Relaxed surfaces of GaAlO3 (C2/m)

Miller indices refer to the conventional cell with roughly a = 12.0 Å, b = 3.0 Å, c = 5.7 Å, beta = 104.2°. A slab's termination, or an adsorbate's site, needn't be the most stable one. Unless it was free, the lattice is the bulk crystal's, which may come from another functional.

A (100) slab with F added as an adsorbate (8 Al, 1 F, 8 Ga and 24 O atoms, net moment 1 μB), relaxed in r2SCAN with the first 26 atoms held:
41
Lattice="-5.9086 0 0 -2.9543 -5.7238 0 0 0 23.8303" pbc="T T F"
O -5.909 -5.594 5.765
O -2.954 -5.594 5.765
O -5.909 -3.185 5.782
O -2.954 -3.185 5.782
Al -7.386 -4.393 6.035
Al -4.431 -4.393 6.035
Ga -5.909 -1.524 6.619
Ga -2.954 -1.524 6.619
O -4.431 -1.51 7.731
O -1.477 -1.51 7.731
O -7.386 -4.411 7.838
O -4.431 -4.411 7.838
Ga -5.909 -4.377 8.905
Ga -2.954 -4.377 8.905
Al -4.431 -1.585 9.593
Al -1.477 -1.585 9.593
O -5.909 -2.752 9.722
O -2.954 -2.752 9.722
O -5.909 -0.279 9.791
O -2.954 -0.279 9.791
O -4.431 -1.389 11.54
O -1.477 -1.389 11.54
O -7.386 -4.64 11.609
O -4.431 -4.64 11.609
Al -5.909 -0.084 11.738
Al -2.954 -0.084 11.738
Ga -7.385 -3.014 12.411
Ga -4.43 -3.015 12.411
O -5.907 -3.003 13.473
O -2.953 -2.949 13.472
O -5.906 -0.158 13.638
O -2.952 -0.16 13.573
Ga -4.375 -0.149 14.784
Ga -1.528 -0.149 14.784
Al -5.907 -3.041 15.282
Al -2.952 -2.967 15.28
O -7.437 -4.147 15.484
O -4.376 -4.146 15.483
O -4.482 -1.865 15.508
O -1.421 -1.865 15.507
F -2.951 -0.139 16.248

A (100) slab with F added as an adsorbate (8 Al, 1 F, 8 Ga and 24 O atoms, net moment 1 μB), relaxed in r2SCAN with the first 26 atoms held:
41
Lattice="-5.9086 0 0 -2.9543 -5.7238 0 0 0 23.8303" pbc="T T F"
O -5.909 -5.594 5.765
O -2.954 -5.594 5.765
O -5.909 -3.185 5.782
O -2.954 -3.185 5.782
Al -7.386 -4.393 6.035
Al -4.431 -4.393 6.035
Ga -5.909 -1.524 6.619
Ga -2.954 -1.524 6.619
O -4.431 -1.51 7.731
O -1.477 -1.51 7.731
O -7.386 -4.411 7.838
O -4.431 -4.411 7.838
Ga -5.909 -4.377 8.905
Ga -2.954 -4.377 8.905
Al -4.431 -1.585 9.593
Al -1.477 -1.585 9.593
O -5.909 -2.752 9.722
O -2.954 -2.752 9.722
O -5.909 -0.279 9.791
O -2.954 -0.279 9.791
O -4.431 -1.389 11.54
O -1.477 -1.389 11.54
O -7.386 -4.64 11.609
O -4.431 -4.64 11.609
Al -5.909 -0.084 11.738
Al -2.954 -0.084 11.738
Ga -7.387 -3.018 12.415
Ga -4.435 -3.014 12.409
O -5.906 -2.96 13.484
O -2.961 -2.993 13.47
O -5.904 -0.156 13.589
O -2.955 -0.149 13.621
Ga -1.449 -0.17 14.726
Ga -4.455 -0.122 14.749
Al -2.936 -2.986 15.264
Al -5.992 -2.919 15.282
O -4.447 -4.117 15.445
O -7.334 -4.17 15.51
O -4.454 -1.82 15.541
O -1.563 -1.831 15.511
F -3.318 -5.614 16.423

A (100) slab (8 Al, 8 Ga and 24 O atoms), relaxed in HSE06+D4 with the first 26 atoms held:
40
Lattice="-5.9086 0 0 -2.9543 -5.7238 0 0 0 23.8303" pbc="T T F"
O -5.909 -5.594 5.765
O -2.954 -5.594 5.765
O -5.909 -3.185 5.782
O -2.954 -3.185 5.782
Al -7.386 -4.393 6.035
Al -4.431 -4.393 6.035
Ga -5.909 -1.524 6.619
Ga -2.954 -1.524 6.619
O -4.431 -1.51 7.731
O -1.477 -1.51 7.731
O -7.386 -4.411 7.838
O -4.431 -4.411 7.838
Ga -5.909 -4.377 8.905
Ga -2.954 -4.377 8.905
Al -4.431 -1.585 9.593
Al -1.477 -1.585 9.593
O -5.909 -2.752 9.722
O -2.954 -2.752 9.722
O -5.909 -0.279 9.791
O -2.954 -0.279 9.791
O -4.431 -1.389 11.54
O -1.477 -1.389 11.54
O -7.386 -4.64 11.609
O -4.431 -4.64 11.609
Al -5.909 -0.084 11.738
Al -2.954 -0.084 11.738
Ga -7.386 -3.015 12.408
Ga -4.431 -3.015 12.408
O -5.909 -2.982 13.464
O -2.954 -2.982 13.464
O -5.909 -0.159 13.585
O -2.954 -0.159 13.585
Ga -4.431 -0.148 14.683
Ga -1.477 -0.148 14.683
Al -5.909 -3.002 15.259
Al -2.954 -3.002 15.259
O -7.386 -4.208 15.511
O -4.431 -4.208 15.511
O -4.431 -1.803 15.529
O -1.477 -1.803 15.529
